Relaxed point defects in AgPd2Se4 (P2/m)

Each is one defect in a periodic cell, named by the atoms that it adds and removes. Nearby atoms may have rearranged, and its site needn't be the most stable one. Unless it was free, the lattice is the bulk crystal's, which may come from another functional.

One Se vacancy (Ag8Pd16Se31), relaxed in r2SCAN+rVV10:
55
Lattice="-3.3207 7.4866 6.2967 3.3207 7.4866 -6.2967 -13.0086 0 0.1317" pbc="T T T"
Se 1.021 7.487 -4.94
Se -5.526 7.515 -4.791
Ag -3.067 7.503 -3.664
Ag -9.555 7.436 -3.56
Pd -1.553 11.23 -3.105
Pd -8.098 3.743 -3.029
Ag -0.131 7.483 -2.631
Ag -6.653 7.517 -2.475
Se -1.209 2.059 -1.427
Se -1.209 5.428 -1.427
Se -1.166 9.55 -1.382
Se -1.166 12.909 -1.382
Se -7.729 2.048 -1.31
Se -4.371 3.743 -1.307
Se -7.729 5.439 -1.31
Se -4.185 7.476 -1.337
Se -7.777 9.569 -1.327
Se -4.365 11.23 -1.341
Se -7.777 12.891 -1.327
Se -10.867 3.743 -1.223
Se -10.707 7.534 -1.247
Pd -3.249 1.927 0.015
Pd -0.013 3.743 -0.018
Pd -3.249 5.56 0.015
Pd -3.251 9.407 -0.001
Pd -6.511 11.23 0.044
Pd -3.251 13.053 -0.001
Pd -9.775 1.912 0.119
Pd -6.509 3.743 0.075
Pd -9.775 5.574 0.119
Pd -9.766 9.431 0.124
Pd -9.766 13.029 0.124
Pd -13.023 11.23 0.179
Se -8.657 3.743 1.427
Se -2.141 3.743 1.367
Se -2.3 7.486 1.357
Se -5.293 9.53 1.423
Se -8.668 11.23 1.396
Se -2.238 11.23 1.381
Se -5.293 12.93 1.423
Se -11.838 2.05 1.523
Se -5.278 2.06 1.463
Se -11.838 5.436 1.523
Se -5.278 5.427 1.463
Se -8.847 7.458 1.506
Se -11.789 9.576 1.515
Se -11.789 12.884 1.515
Ag -6.388 7.47 2.633
Ag -12.876 7.537 2.736
Pd -4.867 11.23 3.127
Pd -11.507 3.743 3.245
Ag -3.452 7.491 3.666
Ag -9.974 7.456 3.822
Se -7.505 7.497 4.959
Se -14.028 7.439 5.05
